Relaxed crystal structures

KSrI3 (R3c), relaxed in r2SCAN:
{"group": "R3c", "cell": {"a": 8.642, "c": 22.446}, "sites": [["K", "6a", 0, 0, 0.2949], ["Sr", "6a", 0, 0, -0.001], ["I", "18b", 0.0547, 0.3487, 0.0739]]}

NaSrBr3 (R3c), relaxed in r2SCAN:
{"group": "R3c", "cell": {"a": 7.569, "c": 20.454}, "sites": [["Na", "6a", 0, 0, 0.308], ["Sr", "6a", 0, 0, 0.0055], ["Br", "18b", 0.0215, 0.3684, 0.0721]]}

KCaI3 (R3c), relaxed in r2SCAN:
{"group": "R3c", "cell": {"a": 8.447, "c": 21.416}, "sites": [["K", "6a", 0, 0, 0.2887], ["Ca", "6a", 0, 0, -0.0009], ["I", "18b", 0.0696, 0.3407, 0.0777]]}

NaCaI3 (R3c), relaxed in r2SCAN:
{"group": "R3c", "cell": {"a": 7.934, "c": 21.677}, "sites": [["Na", "6a", 0, 0, 0.309], ["Ca", "6a", 0, 0, -0.002], ["I", "18b", 0.0262, 0.3476, 0.074]]}

NaCaAt3 (R3c), relaxed in r2SCAN:
{"group": "R3c", "cell": {"a": 8.156, "c": 22.322}, "sites": [["Na", "6a", 0, 0, 0.312], ["Ca", "6a", 0, 0, -0.0018], ["At", "18b", 0.0233, 0.346, 0.0749]]}

NaCaI3 (R-3), relaxed in r2SCAN:
{"group": "R-3", "cell": {"a": 7.923, "c": 21.885}, "sites": [["Na", "6c", 0, 0, 0.3484], ["Ca", "6c", 0, 0, 0.1597], ["I", "18f", 0.3192, 0.0117, 0.249]]}

NaCaI3 (Fddd), relaxed in r2SCAN:
{"group": "Fddd", "origin": 2, "cell": {"a": 12.95, "b": 9.076, "c": 27.096}, "sites": [["Ca", "16g", 0.125, 0.125, 0.0413], ["Na", "16g", 0.125, 0.125, 0.3754], ["I", "16f", 0.125, 0.3654, 0.125], ["I", "32h", 0.1173, 0.3787, 0.4593]]}
